Relaxed surfaces of HgGa2O4 (Fd-3m)

Miller indices refer to the conventional cell with roughly a = 8.7 Å. A slab's termination, or an adsorbate's site, needn't be the most stable one. Unless it was free, the lattice is the bulk crystal's, which may come from another functional.

A (100) slab (24 Ga, 12 Hg and 48 O atoms), relaxed in r2SCAN:
84
Lattice="8.6928 0 0 0 8.6928 0 0 0 27.1792" pbc="T T F"
Hg 7.606 1.087 7.594
O 0.32 2.492 7.68
O 6.199 8.374 7.68
O 2.458 0.286 8.075
O 4.061 1.887 8.075
O 6.806 4.629 8.057
O 8.407 6.237 8.057
Ga 2.194 2.22 8.333
O 2.002 4.184 8.347
Ga 0.042 4.37 8.326
Ga 6.478 6.496 8.326
O 4.518 6.682 8.347
Ga 4.325 8.646 8.333
Hg 5.378 3.316 8.4
Hg 1.142 7.55 8.4
O 1.866 2.301 10.204
O 0.109 4.049 10.198
O 6.41 6.817 10.198
O 4.654 8.565 10.204
Ga 2.233 4.422 10.259
Ga 4.287 6.444 10.259
O 4.215 4.458 10.412
O 2.305 6.408 10.412
O 8.537 0.175 10.511
O 6.675 1.998 10.511
Ga 6.57 0.03 10.606
Ga 8.643 2.143 10.606
Hg 3.26 1.087 11.398
Hg 7.606 5.433 11.442
O 2.344 4.541 12.242
O 4.176 6.325 12.242
Ga 4.35 4.306 12.397
Ga 2.169 6.56 12.397
O 6.711 0.181 12.493
O 8.501 1.993 12.493
Ga 6.469 2.18 12.539
Ga 0.05 8.686 12.539
O 6.321 4.154 12.646
O 0.199 6.712 12.646
O 4.488 2.326 12.719
O 2.032 8.54 12.719
Hg 1.277 3.26 13.59
Hg 5.243 7.606 13.59
O 6.321 2.366 14.534
O 4.488 4.194 14.46
O 2.032 6.672 14.46
O 0.199 8.5 14.534
Ga 6.469 4.339 14.64
Ga 0.05 6.527 14.64
O 8.501 4.527 14.686
O 6.711 6.339 14.686
Ga 4.35 2.214 14.782
Ga 2.169 8.652 14.782
O 4.176 0.194 14.937
O 2.344 1.979 14.937
Hg 7.606 1.087 15.737
Hg 3.26 5.433 15.781
Ga 8.643 4.376 16.573
Ga 6.57 6.49 16.573
O 6.675 4.521 16.668
O 8.537 6.345 16.668
O 2.305 0.112 16.767
O 4.215 2.061 16.767
Ga 4.287 0.075 16.92
Ga 2.233 2.098 16.92
O 0.109 2.47 16.981
O 1.866 4.219 16.975
O 4.654 6.647 16.975
O 6.41 8.396 16.981
O 2.002 2.336 18.832
Hg 5.378 3.204 18.779
Ga 2.194 4.299 18.846
Ga 4.325 6.567 18.846
Hg 1.142 7.662 18.779
O 4.518 8.53 18.832
Ga 6.478 0.024 18.854
Ga 0.042 2.149 18.854
O 8.407 0.282 19.122
O 6.806 1.891 19.122
O 4.061 4.633 19.104
O 2.458 6.233 19.104
O 0.32 4.028 19.499
O 6.199 6.838 19.499
Hg 7.606 5.433 19.585

A (100) slab (24 Ga, 12 Hg and 48 O atoms), relaxed in r2SCAN with the first 28 atoms held:
84
Lattice="6.1468 0 0 0 12.2935 0 0 0 26.2678" pbc="T T F"
Hg 1.537 3.073 11.416
Hg 1.537 9.22 11.416
O 4.61 1.289 12.328
O 4.61 4.858 12.328
O 4.61 7.436 12.328
O 4.61 11.005 12.328
Ga 0 0 12.503
Ga 3.073 0 12.503
Ga 0 6.147 12.503
Ga 3.073 6.147 12.503
O 1.537 1.289 12.678
O 1.537 4.858 12.678
O 1.537 7.436 12.678
O 1.537 11.005 12.678
Hg 4.61 3.073 13.59
Hg 4.61 9.22 13.59
O 0.248 0 14.501
O 2.826 0 14.501
O 0.248 6.147 14.501
O 2.826 6.147 14.501
Ga 1.537 1.537 14.676
Ga 1.537 4.61 14.676
Ga 1.537 7.683 14.676
Ga 1.537 10.757 14.676
O 0.248 3.073 14.851
O 2.826 3.073 14.851
O 0.248 9.22 14.851
O 2.826 9.22 14.851
Hg 4.08 6.147 6.721
Hg 4.611 0 7.547
O 4.612 2.009 7.697
O 4.612 10.284 7.697
O 1.547 4.314 7.871
O 1.547 7.98 7.871
O 1.536 1.954 8.065
O 1.536 10.34 8.065
Ga 0.041 3.179 8.25
Ga 3.039 3.165 8.256
O 4.613 4.422 8.326
O 4.613 7.872 8.326
Ga 0.041 9.114 8.25
Ga 3.039 9.129 8.256
Hg 1.535 0 8.591
Hg 1.52 6.147 9.044
O 3.366 3.002 10.14
O 5.856 3.007 10.135
O 3.366 9.292 10.14
O 5.856 9.287 10.135
Ga 4.608 4.652 10.341
Ga 4.608 7.642 10.341
O 3.313 0 10.375
O 5.912 0 10.378
Ga 4.612 1.498 10.458
O 3.286 6.147 10.475
O 5.934 6.147 10.477
Ga 4.612 10.796 10.458
Hg 4.609 0 15.797
Hg 4.611 6.147 15.788
O 1.537 1.734 16.694
O 1.537 4.411 16.695
O 1.537 7.882 16.695
O 1.537 10.559 16.694
O 4.613 1.837 16.872
Ga 0.08 3.074 16.868
Ga 2.993 3.074 16.868
O 4.607 4.311 16.873
O 4.607 7.982 16.873
Ga 0.08 9.219 16.868
Ga 2.993 9.22 16.868
O 4.613 10.456 16.872
Hg 1.529 0 18.68
Hg 1.544 6.147 18.681
Ga 4.608 1.567 18.763
O 3.333 3.073 18.846
O 5.887 3.074 18.846
Ga 4.612 4.581 18.763
Ga 4.612 7.713 18.763
O 3.333 9.22 18.846
O 5.887 9.22 18.846
Ga 4.608 10.727 18.763
O 3.475 0 18.991
O 5.735 0 19.031
O 3.485 6.147 19.031
O 5.745 6.147 18.995

A (311) slab (16 Ga, 8 Hg and 32 O atoms), relaxed in r2SCAN with the first 22 atoms held:
56
Lattice="6.1468 0 0 -3.0734 10.1932 0 0 0 24.6239" pbc="T T F"
Ga 0 2.78 10.505
Ga 3.073 2.78 10.505
Ga 1.537 7.877 10.505
Hg -1.537 6.023 10.832
O 1.537 4.021 10.896
O 4.61 3.871 11.213
O 0.248 9.192 11.318
O 2.826 9.192 11.318
Ga 4.61 0.463 11.815
O -0.248 1.928 12.312
O 3.321 1.928 12.312
O 1.537 7.249 12.418
O -1.537 7.099 12.734
Hg 1.537 5.097 12.798
Ga 4.61 3.243 13.126
Ga 0 8.34 13.126
Ga 3.073 8.34 13.126
Hg 1.537 1.39 13.453
O 1.537 9.581 13.517
O -1.537 9.431 13.834
O -0.248 4.559 13.939
O 3.321 4.559 13.939
O 2.709 1.613 6.877
O -1.52 6.334 7.091
O 1.573 6.23 7.432
Hg 4.663 4.269 7.49
Hg 3.795 0.216 7.894
Ga -0.023 7.253 7.929
Ga 3.136 7.298 7.917
Ga 1.737 2.463 8.096
O -1.514 8.504 8.144
O 0.314 3.605 8.524
O 1.498 8.598 8.487
O 2.926 3.803 8.755
Ga 1.581 5.156 9.186
O 0.274 6.531 9.696
O 2.824 6.627 9.701
O 1.554 1.669 9.798
O 4.603 1.557 10.005
Hg -1.562 9.571 10.095
Ga -1.494 5.941 14.542
O 3.308 7.373 14.935
O 4.691 2.538 14.975
O -0.249 7.475 14.987
O 2.044 2.112 15.491
Ga 3.091 3.682 15.641
Ga -1.65 8.771 15.644
Hg 4.222 0.435 15.735
Hg 1.503 6.543 15.892
Ga -0.181 3.618 16.109
O 4.526 4.871 16.242
O 1.513 4.508 16.348
O 3.096 9.835 16.284
Ga 1.121 1.06 16.789
O -0.608 9.879 16.787
O 0.022 2.332 17.409

A (210) slab (24 Ga, 12 Hg and 48 O atoms), relaxed in r2SCAN with the first 30 atoms held:
84
Lattice="8.6928 0 0 -4.3464 9.7189 0 0 0 25.5517" pbc="T T F"
Hg 1.087 0.486 10.707
O 4.171 3.809 10.958
O 1.998 8.982 11.114
Ga 2.173 3.888 11.193
Ga 0 8.747 11.193
O -1.998 8.512 11.271
O 0.175 3.966 11.428
Hg 3.26 7.289 11.678
O 4.522 0.894 11.929
O -1.998 6.066 12.086
Ga 6.52 0.972 12.164
O 1.998 5.596 12.243
Ga 0 5.831 12.164
O -0.175 1.05 12.399
Hg 5.433 4.373 12.65
O -0.175 7.697 12.901
Ga 0 2.916 13.136
O 1.998 3.151 13.058
Ga -2.173 7.775 13.136
O 6.695 2.681 13.215
O 4.522 7.853 13.371
Hg 3.26 1.458 13.622
O 0.175 4.781 13.873
O 6.695 0.235 14.03
Ga 0 0 14.108
Ga 2.173 4.859 14.108
O -2.348 9.484 14.187
O 4.171 4.938 14.343
Hg 1.087 8.261 14.594
O -0.175 1.865 14.845
O 1.423 0.101 6.619
O -0.617 5.609 6.959
Ga 0.014 0.842 7.479
O 6.922 1.025 7.617
Ga -2.233 5.94 7.627
O 4.577 5.898 7.574
Hg 2.982 0.009 7.901
Hg 0.869 6.643 7.866
O 0.684 2.53 8.005
O 2.395 7.853 8.447
O 4.173 2.954 8.471
O -2.332 7.586 8.541
Ga 2.314 3.035 8.572
Ga 4.293 7.557 8.554
O 4.227 9.395 9.082
Ga 2.172 9.701 9.128
Ga 4.352 4.795 9.242
Hg -0.929 3.314 9.262
O 6.378 4.965 9.32
O 4.477 0.083 9.37
O 2.33 4.719 9.373
Ga 4.471 1.979 10.176
O 4.602 6.569 10.164
O 2.424 2.136 10.297
Ga -2.057 6.779 10.266
O 6.39 1.744 10.351
O -0.112 6.89 10.484
Ga 6.566 1.938 14.976
Ga 4.391 6.785 15.003
O -2.341 7.057 15.129
O 2.432 6.619 15.209
O 4.548 2.022 15.271
Hg -1.069 5.246 15.531
O 4.549 8.677 15.928
Ga -2.186 8.882 15.954
O 6.264 3.627 16.092
Ga 4.285 3.839 16.054
O 2.379 4.071 16.061
O -0.28 8.755 16.59
O 2.339 0.813 16.891
O 6.241 0.981 16.872
Ga 4.217 1.057 16.877
Ga 2.17 5.761 16.917
O 4.242 5.726 16.955
O 0.313 5.698 17.167
Hg 0.763 2.099 17.34
Hg 2.982 8.887 17.388
Ga 6.371 2.678 17.753
O 4.508 2.707 17.855
Ga 0.057 7.354 17.909
Hg 5.755 6.489 18.063
O 1.927 7.267 18.221
O -0.731 2.878 18.502
O -1.431 7.418 18.948
